Relaxed structures from a DFT study of interstitial C at the 1/2⟨111⟩ edge dislocation in Ta (Im-3m)

They can include metastable forms and reference structures, such as a clean host or a free molecule. Learned potentials proposed many of the starting structures, and made any amorphous part.

The defect in the perfect supercell (CTa216), relaxed in PBEsol with the first 30 atoms held:
217
Lattice="22.7373 0 0 11.3687 20.8855 4.0194 0 0 8.0389" pbc="T T T"
Ta 14.211 0 0
Ta 15.158 0 2.68
Ta 15.158 4.641 2.68
Ta 15.158 9.283 2.68
Ta 12.316 13.924 2.68
Ta 15.158 13.924 2.68
Ta 18 13.924 2.68
Ta 14.211 11.603 4.019
Ta 19.895 16.244 4.019
Ta 31.264 16.244 4.019
Ta 16.106 0 5.359
Ta 13.263 13.924 5.359
Ta 16.106 13.924 5.359
Ta 24.632 18.565 5.359
Ta 27.474 18.565 5.359
Ta 15.158 2.321 6.699
Ta 15.158 6.962 6.699
Ta 15.158 11.603 6.699
Ta 9.474 16.244 6.699
Ta 20.843 16.244 6.699
Ta 14.211 13.924 8.039
Ta 17.053 13.924 8.039
Ta 25.58 18.565 8.039
Ta 28.422 18.565 8.039
Ta 16.106 11.603 9.379
Ta 10.421 16.244 9.379
Ta 21.79 16.244 9.379
Ta 23.685 18.565 10.719
Ta 26.527 18.565 10.719
Ta 29.369 18.565 10.719
Ta 8.522 0.006 0
Ta 1.852 2.223 1.341
Ta 4.722 2.301 1.317
Ta 7.565 2.336 1.335
Ta 10.412 2.32 1.342
Ta 13.26 2.319 1.341
Ta 16.099 2.321 1.338
Ta 18.932 2.316 1.336
Ta 21.755 2.296 1.327
Ta 13.271 6.959 1.345
Ta 16.109 6.964 1.34
Ta 7.682 6.979 1.364
Ta 10.447 6.96 1.352
Ta 4.965 7.237 1.514
Ta 23.665 4.618 2.635
Ta 3.787 4.687 2.583
Ta 6.633 0.012 2.673
Ta 9.474 0 2.68
Ta 12.313 0.001 2.679
Ta 9.475 4.637 2.688
Ta 12.317 4.636 2.684
Ta 17.992 4.644 2.674
Ta 20.828 4.643 2.668
Ta 6.641 4.663 2.703
Ta 6.673 9.333 2.726
Ta 9.501 9.291 2.696
Ta 12.324 9.283 2.687
Ta 18.003 9.283 2.68
Ta 20.852 9.281 2.681
Ta 23.69 9.283 2.688
Ta 26.518 9.369 2.744
Ta 9.477 13.928 2.682
Ta 20.841 13.923 2.68
Ta 23.68 13.926 2.684
Ta 26.522 13.941 2.686
Ta 29.37 13.943 2.688
Ta 2.831 2.293 3.982
Ta 5.67 2.334 4.003
Ta 8.511 2.324 4.019
Ta 11.359 2.32 4.021
Ta 14.206 2.321 4.02
Ta 17.043 2.321 4.014
Ta 19.875 2.319 4.008
Ta 22.715 2.305 3.987
Ta 11.374 6.955 4.034
Ta 14.214 6.96 4.022
Ta 17.053 6.964 4.018
Ta 19.899 6.967 4.011
Ta 22.75 6.962 3.997
Ta 25.597 6.98 4.027
Ta 8.533 11.61 4.029
Ta 11.375 11.605 4.024
Ta 17.055 11.604 4.019
Ta 19.896 11.603 4.021
Ta 22.733 11.603 4.022
Ta 25.572 11.619 4.042
Ta 28.426 11.635 4.045
Ta 11.368 16.236 4.018
Ta 14.213 16.235 4.017
Ta 17.057 16.242 4.017
Ta 22.734 16.245 4.021
Ta 25.575 16.248 4.022
Ta 28.419 16.252 4.022
Ta 5.714 6.983 4.137
Ta 8.545 6.964 4.053
Ta 24.602 4.62 5.242
Ta 18.942 4.648 5.346
Ta 21.772 4.639 5.327
Ta 13.268 18.545 5.348
Ta 7.584 -0.001 5.357
Ta 10.42 -0.001 5.358
Ta 13.262 -0.001 5.359
Ta 18.942 -0.002 5.355
Ta 4.719 4.622 5.352
Ta 7.566 4.64 5.383
Ta 10.417 4.636 5.369
Ta 13.264 4.639 5.361
Ta 16.102 4.643 5.357
Ta 7.602 9.298 5.393
Ta 10.441 9.284 5.371
Ta 13.273 9.282 5.364
Ta 16.11 9.282 5.359
Ta 18.957 9.283 5.358
Ta 21.805 9.279 5.361
Ta 24.646 9.269 5.377
Ta 27.485 9.31 5.398
Ta 10.424 13.925 5.36
Ta 18.949 13.924 5.361
Ta 21.788 13.921 5.361
Ta 24.626 13.925 5.368
Ta 27.47 13.937 5.369
Ta 30.319 13.933 5.365
Ta 10.417 18.553 5.356
Ta 16.112 18.556 5.352
Ta 18.95 18.568 5.357
Ta 21.789 18.566 5.358
Ta 30.311 18.562 5.36
Ta 3.798 2.234 6.636
Ta 6.626 2.32 6.691
Ta 9.464 2.322 6.698
Ta 12.313 2.32 6.699
Ta 17.992 2.32 6.692
Ta 20.815 2.312 6.683
Ta 23.644 2.27 6.653
Ta 23.675 6.94 6.677
Ta 6.652 6.985 6.744
Ta 9.488 6.96 6.711
Ta 12.324 6.959 6.705
Ta 18 6.967 6.695
Ta 20.841 6.965 6.692
Ta 6.643 11.635 6.713
Ta 9.49 11.611 6.705
Ta 12.326 11.606 6.701
Ta 18.003 11.602 6.7
Ta 20.843 11.603 6.7
Ta 23.683 11.591 6.706
Ta 26.525 11.616 6.72
Ta 12.318 16.239 6.697
Ta 15.162 16.241 6.696
Ta 18.004 16.244 6.697
Ta 23.682 16.244 6.702
Ta 26.523 16.248 6.702
Ta 29.367 16.249 6.702
Ta 12.305 20.854 6.685
Ta 15.161 20.873 6.679
Ta 29.359 20.883 6.697
Ta 32.195 20.878 6.694
Ta 3.793 6.917 6.797
Ta 2.614 4.366 7.865
Ta 11.365 0.002 8.038
Ta 17.046 -0.001 8.037
Ta 8.527 4.636 8.047
Ta 11.368 4.636 8.043
Ta 14.208 4.639 8.039
Ta 17.045 4.644 8.034
Ta 19.869 4.643 8.027
Ta 22.635 4.624 8.015
Ta 11.384 9.287 8.043
Ta 14.217 9.282 8.041
Ta 17.056 9.284 8.039
Ta 19.905 9.283 8.037
Ta 22.752 9.267 8.045
Ta 5.727 9.379 8.038
Ta 8.531 13.935 8.043
Ta 11.374 13.927 8.038
Ta 19.896 13.922 8.04
Ta 22.735 13.92 8.041
Ta 25.573 13.933 8.046
Ta 11.366 18.556 8.034
Ta 14.215 18.552 8.03
Ta 17.059 18.563 8.031
Ta 19.897 18.567 8.037
Ta 22.737 18.565 8.038
Ta 31.261 18.563 8.039
Ta 5.595 4.691 8.074
Ta 8.561 9.307 8.052
Ta 25.595 9.302 8.063
Ta 28.418 13.944 8.05
C 3.789 5.802 8.709
Ta 24.722 6.913 9.344
Ta 18.948 6.967 9.375
Ta 21.79 6.967 9.371
Ta 7.599 11.636 9.39
Ta 10.438 11.612 9.382
Ta 13.271 11.605 9.381
Ta 18.951 11.601 9.38
Ta 21.795 11.597 9.379
Ta 24.631 11.609 9.387
Ta 27.482 11.646 9.4
Ta 13.267 16.237 9.376
Ta 16.11 16.24 9.376
Ta 18.951 16.243 9.377
Ta 24.628 16.247 9.381
Ta 27.472 16.254 9.382
Ta 30.317 16.252 9.38
Ta 13.259 20.854 9.354
Ta 16.113 20.869 9.357
Ta 33.152 20.879 9.37
Ta 12.315 18.545 10.71
Ta 15.163 18.547 10.713
Ta 18.005 18.563 10.715
Ta 20.844 18.565 10.719
Ta 32.208 18.56 10.716
Ta 14.204 20.842 12.038
Ta 11.349 20.853 12.047
Ta 17.054 20.88 12.05
Ta 31.247 20.876 12.055
